Relaxed structures: P-4m2 CdZnTe2(100) [zincblende (110)] on Fddd RuAl2(111)

4 cells of CdZnTe2(100) on 5 of RuAl2(111), with [01-1] along [2-1-1]; the film is strained by +1.8% and −3.0% in the plane and +1.1% along its normal. The learned potential PET-MAD placed the film on the substrate, for up to three pairs of terminations. DFT then relaxed up to 6 Å on each side of the interface, with the rest of the substrate held and the rest of the film rigid, and the same atoms of each slab alone.

The interface (120 Al, 20 Cd, 60 Ru, 40 Te and 20 Zn atoms), relaxed in r2SCAN+rVV10:
260
Lattice="5.8172 4.8304 0 -11.4803 9.6608 0 0 0 57.6" pbc="T T F"
Al -1.94 2.941 6.956
Al 2.683 2.941 6.956
Al -5.368 7.772 6.956
Al -0.745 7.772 6.956
Al -4.174 12.602 6.956
Al -4.057 5.03 7.576
Al 0.566 5.03 7.576
Al 5.189 5.03 7.576
Al -7.486 9.86 7.576
Al -2.863 9.86 7.576
Ru 0.337 2.543 8.005
Ru -7.715 7.374 8.005
Ru -3.092 7.374 8.005
Ru 1.531 7.374 8.005
Ru -6.52 12.204 8.005
Ru -1.945 4.467 8.975
Ru 2.678 4.467 8.975
Ru -9.997 9.298 8.975
Ru -5.374 9.298 8.975
Ru -0.751 9.298 8.975
Al -1.963 1.862 9.225
Al -5.391 6.693 9.225
Al -0.768 6.693 9.225
Al -8.82 11.523 9.225
Al -4.197 11.523 9.225
Al -4.292 3.951 10.079
Al 0.331 3.951 10.079
Al -7.721 8.782 10.079
Al -3.098 8.782 10.079
Al -6.526 13.612 10.079
Al 0.369 1.378 10.449
Al -3.06 6.208 10.449
Al 1.563 6.208 10.449
Al -6.488 11.038 10.449
Al -1.866 11.038 10.449
Al -1.951 3.358 11.351
Al 2.672 3.358 11.351
Al -5.38 8.188 11.351
Al -0.757 8.188 11.351
Al -4.186 13.019 11.351
Ru -5.429 5.637 11.687
Ru -0.806 5.637 11.687
Ru 3.817 5.637 11.687
Ru -8.858 10.467 11.687
Ru -4.235 10.467 11.687
Ru 0.308 2.799 12.581
Ru -7.743 7.629 12.581
Ru -3.121 7.629 12.581
Ru 1.502 7.629 12.581
Ru -6.549 12.46 12.581
Al 0.254 0.249 12.871
Al -3.175 5.08 12.871
Al 1.448 5.08 12.871
Al -6.604 9.91 12.871
Al -1.981 9.91 12.871
Al -2.058 2.241 13.79
Al 2.565 2.241 13.79
Al -5.486 7.071 13.79
Al -0.864 7.071 13.79
Al -4.292 11.902 13.79
Al -0.832 4.5 14.127
Al 3.791 4.501 14.127
Al -8.883 9.331 14.127
Al -4.26 9.331 14.127
Al 0.363 9.331 14.127
Al 0.286 1.661 15.046
Al -3.143 6.492 15.046
Al 1.48 6.492 15.046
Al -6.572 11.322 15.046
Al -1.949 11.322 15.046
Ru -3.198 3.942 15.337
Ru 1.425 3.942 15.337
Ru -6.626 8.773 15.337
Ru -2.003 8.773 15.337
Ru -5.432 13.603 15.337
Ru -5.509 5.934 16.255
Ru -0.886 5.934 16.255
Ru 3.737 5.934 16.255
Ru -8.938 10.764 16.255
Ru -4.315 10.764 16.255
Al -0.94 3.385 16.546
Al 3.682 3.385 16.546
Al -8.992 8.215 16.546
Al -4.369 8.215 16.546
Al 0.254 8.215 16.546
Al 0.177 0.545 17.465
Al -3.252 5.376 17.465
Al 1.371 5.376 17.465
Al -6.681 10.206 17.465
Al -2.058 10.206 17.465
Al -3.22 2.805 17.802
Al 1.403 2.805 17.802
Al -6.649 7.636 17.802
Al -2.026 7.636 17.802
Al -5.455 12.466 17.802
Al -5.532 4.796 18.721
Al -0.909 4.796 18.721
Al 3.714 4.796 18.721
Al -8.96 9.627 18.721
Al -4.337 9.627 18.721
Ru -0.963 2.247 19.012
Ru -4.392 7.077 19.012
Ru 0.231 7.078 19.012
Ru -7.82 11.908 19.012
Ru -3.198 11.908 19.012
Ru -3.275 4.239 19.93
Ru 1.348 4.239 19.93
Ru -6.703 9.069 19.93
Ru -2.08 9.069 19.93
Ru -5.509 13.899 19.93
Al 1.294 1.689 20.221
Al -6.758 6.519 20.221
Al -2.135 6.519 20.221
Al 2.488 6.52 20.221
Al -5.563 11.35 20.221
Al -1.018 3.68 21.14
Al 3.605 3.68 21.14
Al -9.069 8.511 21.14
Al -4.446 8.511 21.14
Al 0.177 8.511 21.14
Al -0.986 1.11 21.477
Al -4.414 5.94 21.477
Al 0.209 5.94 21.477
Al -7.843 10.771 21.477
Al -3.22 10.771 21.477
Al -3.297 3.101 22.395
Al 1.326 3.101 22.395
Al -6.726 7.931 22.395
Al -2.103 7.931 22.395
Al -5.532 12.762 22.395
Ru -2.157 5.382 22.686
Ru 2.465 5.382 22.686
Ru -10.209 10.213 22.686
Ru -5.586 10.213 22.686
Ru -0.963 10.213 22.686
Ru -1.027 2.554 23.59
Ru -4.469 7.368 23.576
Ru 0.164 7.374 23.589
Ru -7.892 12.211 23.584
Ru -3.276 12.207 23.581
Al -4.518 4.827 23.907
Al 0.107 4.836 23.915
Al 4.73 4.845 23.923
Al -7.96 9.677 23.923
Al -3.335 9.659 23.895
Al 1.234 1.973 24.836
Al -6.846 6.794 24.807
Al -2.204 6.799 24.815
Al 2.435 6.809 24.819
Al -5.672 11.632 24.822
Al 2.453 4.231 25.121
Al -5.617 9.055 25.133
Al -0.988 9.053 25.128
Al -2.169 4.239 25.161
Al -10.238 9.057 25.154
Al -3.331 11.123 26.036
Al -1.038 1.468 26.134
Al -4.502 6.282 26.057
Al 0.138 6.309 26.099
Ru -3.345 8.529 26.244
Al -7.908 11.086 26.164
Ru 0.11 3.747 26.312
Ru -7.971 8.527 26.271
Ru 1.304 8.553 26.302
Ru -6.764 13.38 26.303
Ru 2.466 5.688 27.221
Ru -1.053 10.456 27.232
Ru -2.197 5.7 27.291
Ru -5.628 10.437 27.294
Ru -10.218 10.502 27.31
Al -2.365 3.192 27.604
Al 2.293 3.204 27.567
Al -5.828 7.954 27.578
Al -1.226 7.993 27.591
Al -4.585 12.814 27.615
Al -4.721 5.033 28.35
Al -3.397 9.878 28.287
Al 0.03 5.106 28.409
Al 4.76 4.956 28.46
Al -8.023 9.621 28.484
Cd 1.287 1.707 29.899
Cd 2.429 6.279 29.857
Cd -1.117 10.459 30.012
Cd -5.612 11.038 29.951
Te -3.202 5.907 30.189
Te -8.594 7.87 30.533
Te 4.275 3.631 30.725
Te 0.239 4.506 30.917
Zn -3.565 7.699 32.313
Te -1.048 8.598 32.257
Te -5.425 9.627 32.424
Te -2.608 2.387 32.461
Zn 0.667 6.524 32.636
Te -9.898 10.825 32.664
Zn 4.885 5.164 32.788
Zn -7.999 8.979 32.806
Te -3.999 6.379 34.642
Cd -2.395 4.096 34.729
Cd -0.745 10.037 34.676
Cd -5.091 11.248 34.692
Cd 1.919 2.947 34.772
Te 0.21 5.142 34.825
Te -8.309 7.422 34.862
Te -6.893 13.399 34.931
Te -2.644 2.437 36.996
Zn 4.965 5.288 36.995
Zn 0.641 6.495 36.995
Zn -3.684 7.703 36.995
Te -1.151 8.475 36.996
Zn -8.008 8.911 36.995
Te -5.476 9.683 36.996
Te -9.8 10.89 36.996
Cd 2.028 2.881 39.234
Te 4.632 3.899 39.234
Cd -2.296 4.088 39.234
Te 0.308 5.106 39.234
Te -4.016 6.314 39.234
Te -8.341 7.521 39.234
Cd -0.804 10.126 39.234
Cd -5.128 11.334 39.234
Te -2.644 2.437 41.473
Zn 4.965 5.288 41.472
Zn 0.641 6.495 41.472
Zn -3.684 7.703 41.472
Te -1.151 8.475 41.473
Zn -8.008 8.911 41.472
Te -5.476 9.683 41.473
Te -9.8 10.89 41.473
Cd 2.028 2.881 43.711
Te 4.632 3.899 43.711
Cd -2.296 4.088 43.711
Te 0.308 5.106 43.711
Te -4.016 6.314 43.711
Te -8.341 7.521 43.711
Cd -0.804 10.126 43.711
Cd -5.128 11.334 43.711
Te -2.644 2.437 45.95
Zn 4.965 5.288 45.95
Zn 0.641 6.495 45.95
Zn -3.684 7.703 45.95
Te -1.151 8.475 45.95
Zn -8.008 8.911 45.95
Te -5.476 9.683 45.95
Te -9.8 10.89 45.95
Te 4.616 3.838 48.123
Te 0.291 5.046 48.123
Te -4.033 6.253 48.123
Te -8.358 7.461 48.123
Cd 2.004 2.793 48.298
Cd -2.32 4 48.298
Cd -0.827 10.038 48.298
Cd -5.152 11.246 48.298
Zn -0.764 0.863 49.886
Zn 0.729 6.901 49.886
Zn -3.596 8.109 49.886
Zn -7.92 9.316 49.886
Te -2.633 2.527 50.673
Te -1.14 8.566 50.673
Te -5.464 9.773 50.673
Te -9.789 10.981 50.673

The strained slab of P-4m2 CdZnTe2(100) [zincblende (110)] alone (20 Cd, 40 Te and 20 Zn atoms), relaxed in r2SCAN+rVV10:
80
Lattice="5.8172 4.8304 0 -11.4803 9.6608 0 0 0 33.6" pbc="T T F"
Te 4.657 4.074 6.534
Te 0.332 5.28 6.535
Te -3.992 6.487 6.533
Te -8.315 7.696 6.535
Cd 2.112 3.316 7.253
Cd -2.211 4.522 7.254
Cd -6.538 5.73 7.254
Cd -5.044 11.77 7.256
Te -2.655 2.398 8.948
Zn 4.955 5.234 8.859
Zn 0.63 6.442 8.858
Zn -3.695 7.648 8.858
Te -1.163 8.437 8.948
Zn -8.019 8.857 8.858
Te -5.487 9.643 8.948
Te -9.812 10.852 8.948
Te 4.614 3.874 11.136
Te 0.291 5.082 11.137
Te -4.034 6.288 11.136
Te -8.358 7.496 11.137
Cd 2.008 2.854 11.191
Cd -2.315 4.061 11.191
Cd -0.823 10.1 11.191
Cd -5.148 11.307 11.191
Te -2.659 2.384 13.389
Zn 4.95 5.235 13.389
Zn 0.626 6.442 13.389
Zn -3.698 7.65 13.389
Te -1.166 8.422 13.389
Zn -8.023 8.857 13.389
Te -5.491 9.63 13.389
Te -9.815 10.837 13.389
Cd 2.013 2.828 15.628
Te 4.618 3.845 15.628
Cd -2.311 4.035 15.628
Te 0.293 5.053 15.628
Te -4.031 6.261 15.628
Te -8.355 7.468 15.628
Cd -0.818 10.073 15.628
Cd -5.143 11.281 15.628
Te -2.659 2.384 17.866
Zn 4.95 5.235 17.866
Zn 0.626 6.442 17.866
Zn -3.698 7.65 17.866
Te -1.166 8.422 17.866
Zn -8.023 8.857 17.866
Te -5.491 9.63 17.866
Te -9.815 10.837 17.866
Cd 2.013 2.828 20.105
Te 4.618 3.845 20.105
Cd -2.311 4.035 20.105
Te 0.293 5.053 20.105
Te -4.031 6.261 20.105
Te -8.355 7.468 20.105
Cd -0.818 10.073 20.105
Cd -5.143 11.281 20.105
Te -2.659 2.384 22.344
Zn 4.95 5.235 22.343
Zn 0.626 6.442 22.343
Zn -3.698 7.65 22.343
Te -1.166 8.422 22.344
Zn -8.023 8.857 22.343
Te -5.491 9.63 22.344
Te -9.815 10.837 22.344
Te 0.276 4.992 24.517
Te -4.048 6.2 24.517
Te -8.372 7.408 24.517
Te -6.879 13.446 24.517
Cd 1.99 2.74 24.692
Cd -2.335 3.947 24.692
Cd -0.842 9.985 24.692
Cd -5.166 11.193 24.692
Zn -0.779 0.81 26.28
Zn 0.714 6.848 26.28
Zn -3.61 8.056 26.28
Zn -7.935 9.263 26.28
Te -2.647 2.474 27.067
Te -1.155 8.512 27.067
Te -5.479 9.72 27.067
Te -9.803 10.928 27.067

The interface (120 Al, 20 Cd, 60 Ru, 40 Te and 20 Zn atoms), relaxed in r2SCAN+rVV10:
260
Lattice="5.8172 4.8304 0 -11.4803 9.6608 0 0 0 57.6" pbc="T T F"
Al -1.94 2.941 7.149
Al 2.683 2.941 7.149
Al -5.368 7.772 7.149
Al -0.745 7.772 7.149
Al -4.174 12.602 7.149
Al -4.057 5.03 7.77
Al 0.566 5.03 7.77
Al 5.189 5.03 7.77
Al -7.486 9.86 7.77
Al -2.863 9.86 7.77
Ru 0.337 2.543 8.198
Ru -7.715 7.374 8.198
Ru -3.092 7.374 8.198
Ru 1.531 7.374 8.198
Ru -6.52 12.204 8.198
Ru -1.945 4.467 9.168
Ru 2.678 4.467 9.168
Ru -9.997 9.298 9.168
Ru -5.374 9.298 9.168
Ru -0.751 9.298 9.168
Al -1.963 1.862 9.418
Al -5.391 6.693 9.418
Al -0.768 6.693 9.418
Al -8.82 11.523 9.418
Al -4.197 11.523 9.418
Al -4.292 3.951 10.273
Al 0.331 3.951 10.273
Al -7.721 8.782 10.273
Al -3.098 8.782 10.273
Al -6.526 13.612 10.273
Al 0.369 1.378 10.643
Al -3.06 6.208 10.643
Al 1.563 6.208 10.643
Al -6.488 11.038 10.643
Al -1.866 11.038 10.643
Al -1.951 3.358 11.544
Al 2.672 3.358 11.544
Al -5.38 8.188 11.544
Al -0.757 8.188 11.544
Al -4.186 13.019 11.544
Ru -5.429 5.637 11.88
Ru -0.806 5.637 11.88
Ru 3.817 5.637 11.88
Ru -8.858 10.467 11.88
Ru -4.235 10.467 11.88
Ru 0.308 2.799 12.774
Ru -7.743 7.629 12.774
Ru -3.121 7.629 12.774
Ru 1.502 7.629 12.774
Ru -6.549 12.46 12.774
Al 0.254 0.249 13.065
Al -3.175 5.08 13.065
Al 1.448 5.08 13.065
Al -6.604 9.91 13.065
Al -1.981 9.91 13.065
Al -2.058 2.241 13.983
Al 2.565 2.241 13.983
Al -5.486 7.071 13.983
Al -0.864 7.071 13.983
Al -4.292 11.902 13.983
Al -0.832 4.5 14.32
Al 3.791 4.501 14.32
Al -8.883 9.331 14.32
Al -4.26 9.331 14.32
Al 0.363 9.331 14.32
Al 0.286 1.661 15.239
Al -3.143 6.492 15.239
Al 1.48 6.492 15.239
Al -6.572 11.322 15.239
Al -1.949 11.322 15.239
Ru -3.198 3.942 15.53
Ru 1.425 3.942 15.53
Ru -6.626 8.773 15.53
Ru -2.003 8.773 15.53
Ru -5.432 13.603 15.53
Ru -5.509 5.934 16.449
Ru -0.886 5.934 16.449
Ru 3.737 5.934 16.449
Ru -8.938 10.764 16.449
Ru -4.315 10.764 16.449
Al -0.94 3.385 16.739
Al 3.682 3.385 16.739
Al -8.992 8.215 16.739
Al -4.369 8.215 16.739
Al 0.254 8.215 16.739
Al 0.177 0.545 17.658
Al -3.252 5.376 17.658
Al 1.371 5.376 17.658
Al -6.681 10.206 17.658
Al -2.058 10.206 17.658
Al -3.22 2.805 17.995
Al 1.403 2.805 17.995
Al -6.649 7.636 17.995
Al -2.026 7.636 17.995
Al -5.455 12.466 17.995
Al -5.532 4.796 18.914
Al -0.909 4.796 18.914
Al 3.714 4.796 18.914
Al -8.96 9.627 18.914
Al -4.337 9.627 18.914
Ru -0.963 2.247 19.205
Ru -4.392 7.077 19.205
Ru 0.231 7.078 19.205
Ru -7.82 11.908 19.205
Ru -3.198 11.908 19.205
Ru -3.275 4.239 20.123
Ru 1.348 4.239 20.123
Ru -6.703 9.069 20.123
Ru -2.08 9.069 20.123
Ru -5.509 13.899 20.123
Al 1.294 1.689 20.414
Al -6.758 6.519 20.414
Al -2.135 6.519 20.414
Al 2.488 6.52 20.414
Al -5.563 11.35 20.414
Al -1.018 3.68 21.333
Al 3.605 3.68 21.333
Al -9.069 8.511 21.333
Al -4.446 8.511 21.333
Al 0.177 8.511 21.333
Al -0.986 1.11 21.67
Al -4.414 5.94 21.67
Al 0.209 5.94 21.67
Al -7.843 10.771 21.67
Al -3.22 10.771 21.67
Al -3.297 3.101 22.589
Al 1.326 3.101 22.589
Al -6.726 7.931 22.589
Al -2.103 7.931 22.589
Al -5.532 12.762 22.589
Ru -2.157 5.382 22.88
Ru 2.465 5.382 22.88
Ru -10.209 10.213 22.88
Ru -5.586 10.213 22.88
Ru -0.963 10.213 22.88
Ru -1.041 2.531 23.802
Ru -4.466 7.375 23.766
Ru 0.153 7.37 23.784
Ru -7.881 12.223 23.818
Ru -3.27 12.214 23.779
Al -4.539 4.842 24.101
Al 0.101 4.832 24.108
Al 4.723 4.834 24.115
Al -7.928 9.67 24.096
Al -3.329 9.653 24.073
Al 1.215 1.984 25.012
Al -6.804 6.793 24.992
Al -2.242 6.796 25.006
Al 2.396 6.807 25.019
Al -5.624 11.645 25.02
Al -2.208 4.234 25.306
Al -5.596 9.047 25.311
Al -1.009 9.046 25.331
Al -10.203 9.082 25.332
Al 2.451 4.247 25.4
Al -3.255 11.088 26.212
Al -1.068 1.435 26.311
Al -4.521 6.278 26.306
Al 0.1 6.299 26.279
Al -7.925 11.13 26.271
Ru 0.066 3.701 26.475
Ru -7.91 8.545 26.476
Ru 1.259 8.538 26.454
Ru -3.352 8.557 26.467
Ru -6.75 13.358 26.667
Ru -2.278 5.658 27.445
Ru -10.15 10.499 27.405
Ru -5.575 10.536 27.385
Ru -1.02 10.52 27.444
Ru 2.343 5.626 27.595
Al -4.339 12.803 27.738
Al -2.422 3.223 27.775
Al 2.18 3.163 27.812
Al -5.691 8.018 27.848
Al -1.19 7.993 27.849
Al -0.176 4.998 28.503
Al -7.804 9.814 28.545
Al -4.721 4.834 28.613
Al 5.064 5.119 28.649
Al -3.378 9.866 28.572
Zn -6.558 12.092 29.064
Zn -7.07 6.369 29.78
Zn -2.734 6.381 29.806
Te -2.146 1.863 30.146
Te -9.798 9.747 30.218
Zn 1.355 5.65 30.317
Te -0.102 7.887 30.48
Te -4.494 8.404 30.5
Te -6.355 12.443 32.131
Te 1.011 4.085 32.428
Te -7.715 6.68 32.378
Cd -8.905 11.392 32.404
Te -3.197 5.457 32.474
Cd -4.496 10.4 32.492
Cd -1.626 3.246 32.765
Cd -0.049 9.474 32.795
Zn -5.898 13.716 34.496
Zn 1.346 5.457 34.669
Te 3.889 6.138 34.687
Zn -2.936 6.741 34.73
Te -0.398 7.47 34.701
Zn -7.311 7.952 34.702
Te -4.778 8.68 34.694
Te -9.219 9.805 34.671
Cd -1.628 3.059 36.904
Te 0.977 4.077 36.904
Te -3.348 5.284 36.904
Te -7.672 6.492 36.904
Cd -0.135 9.097 36.904
Cd -4.459 10.305 36.904
Cd -8.784 11.512 36.904
Te -6.179 12.53 36.904
Zn 1.309 5.466 39.142
Te 3.842 6.238 39.142
Zn -3.015 6.673 39.142
Te -0.483 7.446 39.142
Zn -7.339 7.881 39.142
Te -4.807 8.653 39.142
Te -9.131 9.861 39.142
Zn -5.846 13.919 39.142
Cd -1.628 3.059 41.381
Te 0.977 4.077 41.381
Te -3.348 5.284 41.381
Te -7.672 6.492 41.381
Cd -0.135 9.097 41.381
Cd -4.459 10.305 41.381
Cd -8.784 11.512 41.381
Te -6.179 12.53 41.381
Zn 1.309 5.466 43.619
Te 3.842 6.238 43.62
Zn -3.015 6.673 43.619
Te -0.483 7.446 43.62
Zn -7.339 7.881 43.619
Te -4.807 8.653 43.62
Te -9.131 9.861 43.62
Zn -5.846 13.919 43.619
Cd -1.628 3.059 45.858
Te 0.977 4.077 45.858
Te -3.348 5.284 45.858
Te -7.672 6.492 45.858
Cd -0.135 9.097 45.858
Cd -4.459 10.305 45.858
Cd -8.784 11.512 45.858
Te -6.179 12.53 45.858
Zn 1.322 5.419 48.141
Te 3.855 6.212 48.079
Zn -3.003 6.627 48.141
Te -0.469 7.419 48.079
Zn -7.327 7.835 48.141
Te -4.793 8.627 48.079
Te -9.117 9.834 48.079
Zn -5.834 13.873 48.141
Cd -1.517 3.509 49.769
Cd -0.024 9.546 49.769
Cd -4.349 10.754 49.769
Cd -8.673 11.962 49.769
Te 1.03 4.271 50.475
Te -3.294 5.478 50.475
Te -7.618 6.686 50.475
Te -6.125 12.724 50.475

The strained slab of P-4m2 CdZnTe2(100) [zincblende (110)] alone (20 Cd, 40 Te and 20 Zn atoms), relaxed in r2SCAN+rVV10:
80
Lattice="5.8172 4.8304 0 -11.4803 9.6608 0 0 0 33.6" pbc="T T F"
Te 3.879 6.292 6.532
Te -0.444 7.502 6.532
Te -4.771 8.709 6.534
Te -9.095 9.916 6.533
Zn 1.424 5.845 7.336
Zn -2.9 7.056 7.34
Zn -7.226 8.261 7.336
Zn -5.731 14.299 7.335
Cd -1.607 2.968 8.882
Cd -0.115 9.008 8.882
Cd -4.439 10.216 8.882
Cd -8.764 11.423 8.882
Te 0.996 4.002 9.11
Te -3.328 5.209 9.111
Te -1.835 11.247 9.11
Te -6.16 12.455 9.11
Te 3.881 6.217 11.225
Te -0.442 7.425 11.225
Te -4.768 8.632 11.225
Te -9.092 9.84 11.225
Zn 1.35 5.441 11.308
Zn -2.974 6.649 11.309
Zn -7.3 7.857 11.309
Zn -5.807 13.895 11.309
Cd -1.6 3.004 13.498
Te 1.005 4.022 13.498
Te -3.32 5.229 13.498
Te -7.644 6.437 13.498
Cd -0.107 9.042 13.498
Cd -4.431 10.25 13.498
Cd -8.756 11.457 13.498
Te -6.151 12.475 13.498
Zn 1.337 5.411 15.736
Te 3.87 6.183 15.736
Zn -2.987 6.619 15.736
Te -0.455 7.391 15.736
Zn -7.311 7.826 15.736
Te -4.779 8.598 15.736
Te -9.103 9.806 15.736
Zn -5.818 13.864 15.736
Cd -1.6 3.004 17.975
Te 1.005 4.022 17.974
Te -3.32 5.229 17.974
Te -7.644 6.437 17.974
Cd -0.107 9.042 17.975
Cd -4.431 10.25 17.975
Cd -8.756 11.457 17.975
Te -6.151 12.475 17.974
Zn 1.337 5.411 20.213
Te 3.87 6.183 20.213
Zn -2.987 6.619 20.213
Te -0.455 7.391 20.213
Zn -7.311 7.826 20.213
Te -4.779 8.598 20.213
Te -9.103 9.806 20.213
Zn -5.818 13.864 20.213
Cd -1.6 3.004 22.452
Te 1.005 4.022 22.452
Te -3.32 5.229 22.452
Te -7.644 6.437 22.452
Cd -0.107 9.042 22.452
Cd -4.431 10.25 22.452
Cd -8.756 11.457 22.452
Te -6.151 12.475 22.452
Zn 1.35 5.364 24.734
Te 3.883 6.157 24.673
Zn -2.975 6.572 24.734
Te -0.441 7.364 24.673
Zn -7.299 7.78 24.734
Te -4.765 8.572 24.673
Te -9.089 9.78 24.673
Zn -5.806 13.818 24.734
Cd -1.489 3.454 26.362
Cd 0.004 9.492 26.362
Cd -4.321 10.699 26.362
Cd -8.645 11.907 26.362
Te 1.058 4.216 27.068
Te -3.266 5.423 27.068
Te -7.59 6.631 27.068
Te -6.098 12.669 27.068
